Relaxed structures from a DFT study of these cases:
- Hf on Ga's site near the interface of amorphous HfO2 on amorphous InGa3Zn2O8
- Hf on Ga's site with added H near the interface of amorphous HfO2 on amorphous InGa3Zn2O8

They can include metastable forms and reference structures, such as a clean host or a free molecule. Learned potentials proposed many of the starting structures, and made any amorphous part.

A periodic cell (Ga29HHf41In10O160Zn20, charge +2), relaxed in r2SCAN:
261
Lattice="11 0 0 0 11 0 0 0 25.96" pbc="T T T"
Ga 0.907 4.857 0.175
O 0.655 1.318 0.34
Ga 1.863 9.333 0.52
O 4.566 5.742 0.701
O 4.342 10.957 0.656
O 0.624 7.997 0.807
Zn 4.797 1.864 0.945
O 3.502 8.441 0.904
O 10.313 5.818 0.951
In 9.771 2.426 1.088
O 7.717 9.938 1.337
Zn 7.32 0.829 1.747
O 1.875 5.484 1.677
O 7.232 5.842 1.702
Zn 7.119 7.939 1.772
In 9.812 9.797 1.817
O 1.063 10.331 1.901
Zn 5.764 4.54 1.985
Ga 1.428 1.256 2.091
O 3.182 1.991 2.145
O 6.231 2.576 2.126
Ga 4.562 9.741 2.093
Ga 0.539 6.734 2.283
O 9.08 7.747 2.319
O 0.624 2.992 2.387
In 3.515 6.749 2.409
O 9.359 0.833 2.468
Ga 8.935 5.563 2.531
O 8.909 3.681 2.564
Zn 2.648 3.813 2.626
O 5.295 8.037 2.856
O 5.823 0.018 3.025
O 1.737 7.809 3.188
O 4.311 4.838 3.286
O 3.38 10.14 3.454
Zn 4.108 0.999 3.644
Zn 7.515 2.896 3.605
O 10.623 5.725 3.566
Ga 1.545 9.631 3.691
Ga 0.234 4.011 3.924
O 1.193 0.673 4.031
O 10.33 9.593 3.971
O 8.189 6.011 4.307
In 10.087 0.713 4.484
O 1.99 4.251 4.537
In 9.069 7.922 4.459
Ga 6.768 10.589 4.522
Ga 5.51 7.757 4.711
O 3.585 6.85 4.793
O 7.119 8.816 4.755
O 8.05 0.885 5.03
O 10.345 2.805 5.012
Ga 3.627 4.98 5.036
O 6.579 3.547 5.101
O 3.736 1.89 5.257
Ga 7.305 5.125 5.62
O 1.69 9.32 5.58
O 5.891 6.288 5.778
In 1.958 1.063 5.942
O 5.892 0.183 6.041
Ga 2.778 7.951 6.025
Zn 5.118 2.76 6.174
O 4.574 8.636 6.322
O 9.883 7.74 6.365
O 10.785 0.21 6.563
Zn 0.069 9.223 6.658
Ga 7.46 1.045 6.84
Ga 10.615 3.115 6.789
O 0.072 4.89 6.804
O 3.813 4.466 6.868
Ga 4.703 10.325 7.085
O 8.301 5.002 7.206
Ga 9.76 6.129 7.185
O 1.288 2.499 7.322
Zn 1.886 5.073 7.368
Zn 5.496 7.159 7.42
O 3.031 10.969 7.413
O 2.083 7.139 7.53
O 6.395 2.349 7.585
O 9.266 2.215 7.697
O 8.251 10.583 7.826
Ga 9.9 0.47 8.211
O 7.087 7.657 8.371
O 0.548 9.667 8.619
O 5.578 10.439 8.703
Ga 4.35 4.538 8.801
Ga 7.164 9.409 8.821
In 7.856 3.543 8.851
O 10.357 6.433 8.929
O 4.466 6.522 8.917
H 0.147 6.995 8.876
Ga 2.307 10.169 8.909
Zn 2.1 2.193 8.986
Zn 5.658 1.468 9.312
O 3.997 2.726 9.309
O 6.132 4.615 9.428
O 2.446 5.164 9.359
Ga 2.704 7.199 9.361
O 3.495 8.954 9.59
O 7.555 1.639 9.753
O 10.03 0.279 10.06
O 2.373 0.539 10.102
In 6.263 6.631 10.149
Ga 10.792 9.392 10.306
O 1.175 7.696 10.51
O 9.286 8.384 10.485
O 1.103 2.761 10.607
O 9.024 4.244 10.553
O 6.536 8.96 10.623
Ga 4.81 9.85 10.745
Ga 1.871 4.412 10.95
Hf 9.826 6.362 10.935
O 5.205 0.652 11.114
Ga 8.414 0.857 11.106
O 7.903 6.431 11.433
Zn 1.013 0.654 11.451
In 3.664 1.927 11.459
O 0.328 5.135 11.553
O 3.434 3.965 11.807
O 5.008 6.655 11.836
In 10.311 3.16 11.933
Ga 7.98 8.621 11.862
O 0.421 9.76 12.034
Zn 7.77 4.321 12.214
O 8.324 10.415 12.233
O 4.26 9.337 12.415
O 8.007 2.034 12.495
Ga 1.196 8.061 12.473
Ga 4.616 5.09 12.626
O 10.711 1.299 12.705
O 10.478 7.181 12.77
O 2.506 1.002 12.938
O 6.088 4.025 12.974
O 2.164 6.49 12.984
Zn 5.511 8.036 13.181
O 0.994 3.582 13.43
O 9.403 4.481 13.44
Zn 9.966 10.601 13.369
O 7.432 8.096 13.511
Hf 0.384 5.482 13.734
Zn 3.217 10.23 13.686
Hf 7.017 1.155 14.078
O 1.867 8.675 14.237
Hf 1.189 1.816 14.324
O 4.329 5.305 14.474
Zn 8.374 6.892 14.681
O 8.479 0.006 14.814
O 5.183 2.031 14.783
Hf 3.106 6.978 14.805
O 4.825 8.048 14.998
Hf 5.815 3.992 15.094
O 0.233 10.974 15.104
O 7.655 2.649 15.225
O 5.897 10.653 15.213
O 10.368 2.402 15.273
O 7.326 5.308 15.448
O 1.634 5.657 15.353
O 10.103 5.917 15.412
O 2.927 10.789 15.507
O 2.351 2.564 15.71
Hf 9.16 4.078 15.678
Hf 9.605 0.827 16.179
Hf 1.318 9.562 16.242
Hf 4.53 0.764 16.297
O 7.847 7.82 16.323
Hf 6.12 8.933 16.388
O 2.503 7.75 16.653
O 10.831 8.094 16.717
O 0.035 4.071 17.039
Hf 0.651 6.243 17.032
O 5.462 4.112 17.051
Hf 1.892 3.169 17.49
O 8.473 4.42 17.549
O 10.246 10.412 17.511
O 6.015 1.308 17.637
O 5.405 7.362 17.597
O 4.774 9.936 17.618
Hf 6.84 5.808 17.741
Hf 9.081 8.552 17.82
O 9.347 1.86 17.913
O 7.478 9.859 17.865
O 2.14 10.11 17.942
O 3.538 1.955 17.974
O 2.24 5.095 18.012
Hf 3.59 8.23 18.419
O 0.958 1.713 18.531
Hf 5.368 2.963 18.789
Hf 9.989 3.7 18.839
O 8.202 6.933 18.763
O 10.723 5.834 18.854
O 1.619 7.667 19.075
Hf 6.552 0.136 19.297
Hf 10.189 0.499 19.264
Hf 2.751 0.5 19.379
O 6.069 4.943 19.368
O 10.098 8.516 19.597
O 3.808 6.609 19.707
O 7.001 2.217 19.816
Hf 1.779 5.77 19.935
O 4.73 0.995 20.016
O 0.819 3.919 20.122
O 3.41 9.546 20.072
O 8.814 4.577 20.171
O 8.462 10.901 20.163
O 0.843 10.844 20.255
O 4.26 3.505 20.407
Hf 9.458 6.522 20.444
O 9.908 2.177 20.459
Hf 0.9 8.837 20.61
O 6.233 9.823 20.931
O 2.428 1.692 21.093
Hf 4.765 5.403 21.125
O 0.392 6.812 21.3
Hf 7.695 3.321 21.36
O 8.121 7.73 21.365
Hf 0.622 2.4 21.499
O 2.668 5.606 21.738
Hf 4.447 9.089 21.848
Hf 8.164 9.675 21.844
Hf 4.28 2.064 21.991
O 6.649 4.939 21.953
O 5.357 7.227 22.015
O 10.32 9.511 21.983
O 2.34 8.456 22.108
O 9.126 5.64 22.411
O 4.27 0.004 22.51
O 6.29 2.174 22.509
O 4.28 4.006 22.878
Hf 7.271 6.693 22.938
O 8.754 2.825 22.999
O 0.514 3.547 23.095
Hf 1.683 6.789 23.084
O 0.482 0.98 23.189
O 7.26 8.732 23.51
O 8.73 10.794 23.532
Hf 10.732 10.205 23.79
Hf 9.671 4.432 23.919
O 3.21 1.744 24.017
O 0.375 8.233 23.974
O 4.324 8.949 23.999
Hf 7.156 2.2 24.428
O 5.847 5.972 24.448
O 3.152 6.375 24.393
O 0.356 5.811 24.508
Hf 3.966 10.886 24.542
Hf 1.302 2.207 24.64
O 6.106 0.321 24.681
O 8.567 6.516 24.688
Hf 4.181 4.487 24.766
O 1.955 10.297 24.933
O 8.069 3.918 25.119
Hf 7.537 9.979 25.169
Hf 4.689 7.472 25.328
O 5.458 3.011 25.4
Hf 10.245 7.373 25.404
O 10.718 3.496 25.52
O 2.369 3.841 25.461
O 9.657 9.42 25.54
Zn 7.243 5.507 25.795
O 8.239 1.254 25.905
O 6.35 8.37 25.952

A periodic cell (Ga29HHf41In10O160Zn20, charge +2), relaxed in r2SCAN:
261
Lattice="11 0 0 0 11 0 0 0 25.96" pbc="T T T"
Ga 0.906 4.825 0.183
O 0.65 1.278 0.313
Ga 1.864 9.304 0.518
O 4.343 10.945 0.648
O 4.568 5.716 0.707
O 0.635 7.96 0.783
O 10.312 5.789 0.94
O 3.507 8.424 0.895
Zn 4.812 1.85 0.963
In 9.763 2.401 1.063
O 7.713 9.923 1.332
Zn 7.311 0.812 1.735
O 1.877 5.453 1.677
O 7.221 5.818 1.717
Zn 7.123 7.92 1.77
In 9.806 9.784 1.81
O 1.058 10.306 1.892
Ga 1.421 1.234 2.071
O 3.18 1.961 2.139
O 6.255 2.559 2.133
Zn 5.768 4.519 2.089
Ga 4.547 9.725 2.082
O 0.615 2.967 2.334
Ga 0.547 6.716 2.267
O 9.087 7.728 2.296
In 3.511 6.716 2.426
O 9.355 0.821 2.457
O 8.939 3.668 2.546
Ga 8.942 5.55 2.521
Zn 2.657 3.781 2.629
O 5.271 8.022 2.844
O 5.805 0.005 3.009
O 1.748 7.798 3.153
O 4.266 4.836 3.331
O 10.641 5.714 3.549
O 3.37 10.109 3.45
Zn 4.087 0.966 3.643
Zn 7.603 2.812 3.617
Ga 1.536 9.609 3.69
Ga 0.203 3.98 3.868
O 1.186 0.669 4.016
O 10.321 9.576 3.951
O 8.225 5.994 4.293
In 10.09 0.69 4.482
O 1.956 4.092 4.53
In 9.075 7.905 4.453
Ga 6.787 10.617 4.495
Ga 5.506 7.83 4.684
O 7.14 8.844 4.683
O 3.495 6.804 4.861
O 8.05 0.94 4.979
O 10.307 2.803 4.976
O 6.604 3.541 5.033
Ga 3.485 4.956 5.1
O 3.779 1.782 5.298
Ga 7.255 5.134 5.559
O 1.619 9.271 5.56
O 5.936 6.389 5.714
In 1.915 1.164 5.919
Ga 2.755 7.964 6.048
O 5.97 0.154 6.052
Zn 5.131 2.818 6.124
O 4.556 8.681 6.27
O 9.752 7.801 6.424
O 10.753 0.194 6.557
Ga 10.525 3.198 6.742
Zn 0.025 9.217 6.673
Ga 7.508 1.105 6.826
O 4.073 4.417 6.781
O 10.851 4.992 6.791
Ga 4.667 10.393 7.017
O 8.109 5.056 7.232
O 1.117 2.468 7.333
Ga 9.507 6.241 7.321
O 2.966 10.956 7.35
Zn 5.533 7.203 7.354
O 9.171 2.228 7.613
O 6.365 2.347 7.558
O 2.025 7.393 7.652
O 8.267 10.646 7.881
Zn 1.084 5.675 8.037
Ga 9.939 0.523 8.236
O 7.116 7.684 8.366
Ga 4.314 4.58 8.653
Ga 7.125 9.466 8.75
O 0.431 9.767 8.681
O 5.523 10.442 8.662
In 7.782 3.562 8.811
O 4.47 6.606 8.838
Zn 2.034 2.343 8.934
Ga 2.246 10.231 8.863
O 10.329 6.361 8.977
O 3.918 2.807 9.236
Zn 5.556 1.544 9.259
O 6.068 4.651 9.408
O 2.438 5.321 9.413
Ga 2.788 7.318 9.402
O 3.44 9.071 9.658
O 7.416 1.744 9.798
O 2.219 0.613 10.023
O 10.033 0.655 10.091
In 6.227 6.649 10.086
Ga 10.922 9.016 10.277
O 9.106 4.149 10.519
O 9.256 8.286 10.525
O 1.254 7.698 10.601
O 6.552 9.022 10.579
O 1.33 2.89 10.69
Ga 4.811 9.941 10.711
Hf 9.833 6.219 10.871
O 5.055 0.744 11.021
Ga 8.419 1.011 11.064
Ga 2.023 4.588 11.067
Zn 0.808 0.54 11.3
In 3.452 1.956 11.374
O 7.824 6.126 11.443
O 0.378 5.158 11.56
O 3.564 4.006 11.822
O 5.034 6.685 11.813
Ga 8.012 8.876 11.776
In 10.49 3.163 11.872
O 0.296 9.707 12.007
Zn 7.858 4.056 12.228
H 7.614 6.706 12.273
O 8.289 10.575 12.25
O 4.388 9.421 12.421
O 7.969 2.062 12.53
Ga 4.735 5.11 12.642
Ga 1.162 8.046 12.559
O 10.75 1.319 12.716
O 10.474 7.132 12.791
O 2.482 0.946 12.929
O 2.19 6.459 12.983
O 6.186 4.091 13.064
O 7.51 7.831 13.197
Zn 5.531 8.069 13.159
O 1.092 3.591 13.435
O 9.487 4.433 13.44
Zn 9.984 10.643 13.38
Zn 3.257 10.249 13.661
Hf 0.396 5.465 13.761
Hf 7.025 1.161 14.121
O 1.911 8.669 14.217
Hf 1.235 1.804 14.303
O 4.373 5.314 14.489
Zn 8.468 6.906 14.703
O 8.52 0.019 14.817
O 5.214 2.051 14.82
Hf 3.155 6.962 14.803
O 4.894 8.037 14.974
Hf 5.865 4.013 15.131
O 0.283 10.966 15.11
O 7.684 2.667 15.249
O 5.922 10.662 15.238
O 10.417 2.401 15.277
O 1.665 5.665 15.368
O 10.13 5.907 15.438
O 7.363 5.356 15.516
O 2.996 10.72 15.515
O 2.419 2.481 15.727
Hf 9.201 4.068 15.708
O 7.963 8.069 16.13
Hf 9.66 0.825 16.184
Hf 1.369 9.552 16.245
Hf 4.522 0.793 16.309
Hf 6.137 8.95 16.417
O 2.574 7.746 16.648
O 10.894 8.085 16.712
O 0.061 4.058 17.043
O 5.478 4.089 17.092
Hf 0.705 6.243 17.063
Hf 1.907 3.139 17.486
O 10.262 10.4 17.515
O 8.49 4.369 17.57
O 5.475 7.329 17.589
O 6.015 1.279 17.651
O 4.79 9.916 17.672
Hf 6.836 5.73 17.802
Hf 9.114 8.559 17.785
O 9.372 1.841 17.914
O 7.479 9.818 17.917
O 3.55 1.934 17.999
O 2.275 5.059 18.021
O 2.147 10.099 17.953
Hf 3.626 8.198 18.437
O 0.969 1.696 18.53
O 8.248 6.917 18.663
Hf 5.368 2.92 18.824
Hf 10.014 3.68 18.854
O 10.749 5.804 18.858
O 1.645 7.622 19.049
Hf 6.549 0.099 19.316
Hf 10.189 0.476 19.277
Hf 2.758 0.478 19.398
O 6.098 4.885 19.427
O 10.127 8.498 19.578
O 3.841 6.58 19.718
O 7.01 2.18 19.824
Hf 1.802 5.734 19.947
O 4.732 0.973 20.033
O 0.837 3.894 20.13
O 3.389 9.511 20.086
O 8.827 4.57 20.172
O 8.469 10.881 20.174
O 0.846 10.826 20.259
O 4.254 3.482 20.429
Hf 9.48 6.516 20.433
O 9.913 2.162 20.46
Hf 0.93 8.813 20.598
O 6.233 9.795 20.947
O 2.431 1.67 21.102
Hf 4.77 5.371 21.176
O 0.41 6.793 21.284
O 8.107 7.698 21.326
Hf 7.7 3.303 21.357
Hf 0.625 2.373 21.51
O 2.678 5.585 21.751
Hf 8.18 9.642 21.841
Hf 4.447 9.06 21.867
Hf 4.278 2.041 22.016
O 6.662 4.91 21.984
O 5.366 7.201 22.031
O 10.335 9.477 21.972
O 2.342 8.43 22.119
O 9.155 5.644 22.404
O 6.292 2.153 22.503
O 4.265 10.976 22.511
O 4.287 3.991 22.898
Hf 7.29 6.668 22.944
O 8.756 2.818 22.993
O 0.521 3.531 23.09
Hf 1.681 6.763 23.099
O 0.487 0.956 23.181
O 7.301 8.694 23.512
O 8.745 10.767 23.52
Hf 10.742 10.176 23.786
Hf 9.668 4.423 23.926
O 3.213 1.718 24.012
O 0.363 8.2 23.967
O 4.34 8.924 24.003
Hf 7.153 2.174 24.423
O 3.156 6.358 24.397
O 0.359 5.786 24.512
O 5.857 5.947 24.455
Hf 3.964 10.858 24.546
Hf 1.303 2.188 24.634
O 6.108 0.292 24.665
O 8.571 6.449 24.692
Hf 4.189 4.468 24.797
O 1.956 10.258 24.922
O 8.079 3.876 25.136
Hf 7.545 9.963 25.168
Hf 4.697 7.445 25.34
O 5.461 2.978 25.395
Hf 10.237 7.347 25.406
O 10.722 3.469 25.504
O 2.372 3.813 25.464
O 9.661 9.396 25.537
Zn 7.229 5.453 25.816
O 8.24 1.211 25.885
O 6.362 8.349 25.947

A periodic cell (Ga29HHf41In10O160Zn20, charge +2), relaxed in r2SCAN:
261
Lattice="11 0 0 0 11 0 0 0 25.96" pbc="T T T"
O 6.362 8.366 0.028
Ga 0.93 4.825 0.199
O 0.667 1.275 0.313
Ga 1.903 9.315 0.546
O 4.606 5.724 0.741
O 4.375 10.942 0.651
O 0.591 8.046 0.836
Zn 4.886 1.845 0.946
O 3.536 8.422 0.913
O 10.367 5.807 0.956
In 9.804 2.4 1.071
O 7.802 9.905 1.332
Zn 7.389 0.802 1.726
O 1.921 5.478 1.681
O 7.26 5.799 1.758
Zn 7.177 7.923 1.782
In 9.889 9.774 1.802
O 1.146 10.341 1.927
Ga 1.479 1.239 2.061
O 3.235 1.967 2.093
Zn 5.813 4.494 2.147
Ga 4.591 9.712 2.071
O 6.336 2.552 2.152
O 0.693 2.992 2.304
Ga 0.616 6.754 2.281
O 9.125 7.71 2.326
O 9.423 0.824 2.47
Ga 9.002 5.602 2.545
In 3.572 6.702 2.482
O 9.076 3.705 2.606
Zn 2.677 3.774 2.577
O 5.317 8.024 2.876
O 5.896 10.983 2.949
O 1.838 7.853 3.122
O 4.255 4.769 3.336
O 3.469 10.152 3.473
Zn 4.233 0.997 3.557
Zn 7.719 2.798 3.641
O 10.743 5.739 3.575
Ga 1.642 9.659 3.73
Ga 0.172 3.962 3.826
O 10.401 9.589 3.929
O 1.27 0.732 4.041
O 8.328 6.041 4.339
Ga 6.877 10.667 4.448
In 10.163 0.671 4.515
In 9.177 7.944 4.483
O 1.96 3.851 4.619
Ga 5.635 7.921 4.699
O 7.25 8.901 4.672
O 3.406 6.664 4.867
O 8.092 1.012 4.954
O 10.341 2.785 4.978
O 6.692 3.631 4.987
O 4.023 1.97 5.129
Ga 3.488 4.848 5.108
Ga 7.305 5.206 5.571
O 1.647 9.208 5.556
In 2.098 1.74 5.69
O 5.961 6.446 5.71
O 6.016 0.171 5.983
Ga 2.759 7.883 6.018
Zn 5.298 2.914 6.135
O 4.561 8.695 6.201
O 9.8 7.825 6.473
O 10.573 0.165 6.561
Ga 10.511 3.209 6.742
O 10.921 4.988 6.705
Zn 0.082 9.277 6.674
Ga 7.524 1.101 6.819
O 4.081 4.377 6.81
Ga 4.638 10.464 6.88
O 2.989 0.174 7.161
O 1.109 2.486 7.338
O 8.129 5.087 7.25
Ga 9.587 6.202 7.256
Zn 5.574 7.273 7.359
O 9.171 2.295 7.645
O 6.418 2.354 7.583
O 2.049 7.327 7.628
Zn 1.132 5.613 8.031
O 8.212 10.707 7.959
Ga 9.915 0.568 8.241
O 7.123 7.809 8.393
O 0.59 9.834 8.597
O 5.431 10.553 8.566
Ga 4.322 4.578 8.687
Ga 2.367 10.396 8.694
O 4.509 6.63 8.824
Ga 6.987 9.586 8.804
Zn 2.069 2.368 8.925
In 7.775 3.558 8.854
O 10.349 6.215 8.946
H 9.168 8.201 9.201
Zn 5.564 1.51 9.297
O 3.96 2.796 9.263
Ga 2.832 7.343 9.345
O 6.075 4.664 9.441
O 2.494 5.282 9.408
O 3.433 9.13 9.555
O 7.419 1.738 9.881
O 2.271 0.648 9.997
O 10.09 0.786 10.065
In 6.239 6.662 10.101
O 9.467 8.414 10.101
Ga 0.206 9.042 10.181
O 1.34 7.601 10.55
O 6.448 9.107 10.616
O 1.337 2.912 10.678
O 8.945 4.231 10.651
Hf 9.815 6.24 10.843
Ga 4.688 9.918 10.788
O 5.027 0.699 11.088
Ga 8.428 0.834 11.062
Ga 2.017 4.625 11.086
Zn 0.828 0.567 11.273
O 7.937 6.758 11.296
In 3.454 1.968 11.39
O 0.329 5.116 11.557
In 10.491 3.136 11.812
O 5.043 6.672 11.831
O 3.544 4.009 11.851
Ga 7.854 8.584 11.861
O 0.477 9.687 11.903
O 8.595 10.236 11.994
Zn 7.833 3.813 12.305
O 4.155 9.3 12.425
Ga 1.197 8.019 12.528
O 7.842 1.789 12.564
Ga 4.748 5.098 12.645
O 10.692 1.292 12.688
O 10.459 7.174 12.682
O 2.425 0.963 12.923
O 2.145 6.415 12.972
O 6.164 4.026 13.078
Zn 5.432 8.06 13.212
O 9.426 4.354 13.44
Zn 9.949 10.579 13.353
O 1.02 3.575 13.457
O 7.348 8.14 13.559
Hf 0.306 5.451 13.739
Zn 3.12 10.238 13.672
Hf 6.898 1.121 14.213
Hf 1.153 1.783 14.305
O 1.813 8.611 14.256
O 4.335 5.301 14.483
Zn 8.275 6.875 14.699
Hf 3.068 6.931 14.82
O 8.416 10.949 14.792
O 5.1 2.039 14.89
O 4.771 8.02 15.033
O 0.174 10.905 15.058
Hf 5.773 3.985 15.161
O 10.337 2.35 15.284
O 7.617 2.617 15.299
O 5.801 10.63 15.253
O 1.576 5.629 15.352
O 10.038 5.888 15.395
O 7.303 5.283 15.507
O 2.869 10.717 15.518
O 2.324 2.453 15.748
Hf 9.14 4.038 15.708
Hf 9.557 0.775 16.161
Hf 1.263 9.53 16.271
Hf 4.415 0.746 16.353
O 7.803 7.792 16.355
Hf 6.076 8.91 16.416
O 2.462 7.71 16.669
O 10.789 8.043 16.732
O 0.003 4.04 17.039
O 5.423 4.116 17.111
Hf 0.631 6.21 17.053
Hf 1.854 3.126 17.505
O 10.253 10.375 17.487
O 8.454 4.385 17.585
O 5.382 7.336 17.626
O 5.961 1.275 17.651
O 4.734 9.902 17.656
Hf 6.827 5.785 17.779
Hf 9.056 8.522 17.836
O 9.329 1.813 17.903
O 7.462 9.85 17.859
O 3.504 1.932 18.02
O 2.218 5.056 18.014
O 2.105 10.089 17.961
Hf 3.564 8.191 18.438
O 0.927 1.681 18.552
Hf 5.349 2.933 18.82
O 8.196 6.907 18.786
Hf 9.968 3.663 18.857
O 10.709 5.792 18.871
O 1.602 7.623 19.084
Hf 6.536 0.11 19.308
Hf 10.18 0.462 19.255
Hf 2.736 0.462 19.42
O 6.077 4.909 19.416
O 10.096 8.496 19.601
O 3.796 6.571 19.726
O 6.993 2.184 19.818
O 4.717 0.963 20.039
Hf 1.774 5.728 19.953
O 0.814 3.877 20.124
O 3.377 9.509 20.092
O 8.821 4.55 20.207
O 8.456 10.863 20.16
O 0.825 10.819 20.281
O 4.254 3.476 20.44
O 9.89 2.137 20.456
Hf 9.461 6.498 20.47
Hf 0.903 8.804 20.625
O 6.226 9.79 20.937
O 2.421 1.664 21.113
Hf 4.767 5.375 21.159
O 0.399 6.782 21.311
Hf 7.678 3.293 21.367
O 8.109 7.7 21.372
Hf 0.605 2.355 21.503
O 2.666 5.565 21.756
Hf 8.164 9.645 21.848
Hf 4.446 9.055 21.869
Hf 4.274 2.037 22.023
O 6.657 4.911 21.989
O 5.358 7.195 22.036
O 10.321 9.461 21.992
O 2.347 8.423 22.125
O 9.141 5.645 22.441
O 6.289 2.143 22.515
O 4.273 10.971 22.52
O 4.292 3.988 22.909
O 8.757 2.813 22.996
Hf 7.282 6.666 22.969
O 0.514 3.517 23.088
Hf 1.701 6.755 23.106
O 0.493 0.948 23.192
O 7.277 8.702 23.527
O 8.739 10.774 23.52
Hf 10.745 10.17 23.793
Hf 9.684 4.409 23.93
O 3.226 1.715 24.02
O 0.398 8.201 23.984
O 4.353 8.917 24.013
Hf 7.178 2.169 24.426
O 3.171 6.353 24.416
O 0.373 5.783 24.518
O 5.87 5.946 24.479
Hf 1.318 2.187 24.633
Hf 3.981 10.852 24.555
O 6.134 0.299 24.686
O 8.571 6.486 24.73
Hf 4.208 4.468 24.802
O 1.986 10.258 24.943
O 8.097 3.885 25.14
Hf 7.564 9.954 25.174
O 5.494 2.985 25.399
Hf 10.26 7.342 25.409
Hf 4.709 7.444 25.363
O 10.743 3.475 25.514
O 2.389 3.813 25.474
O 9.675 9.397 25.514
Zn 7.245 5.452 25.848
O 8.28 1.226 25.893
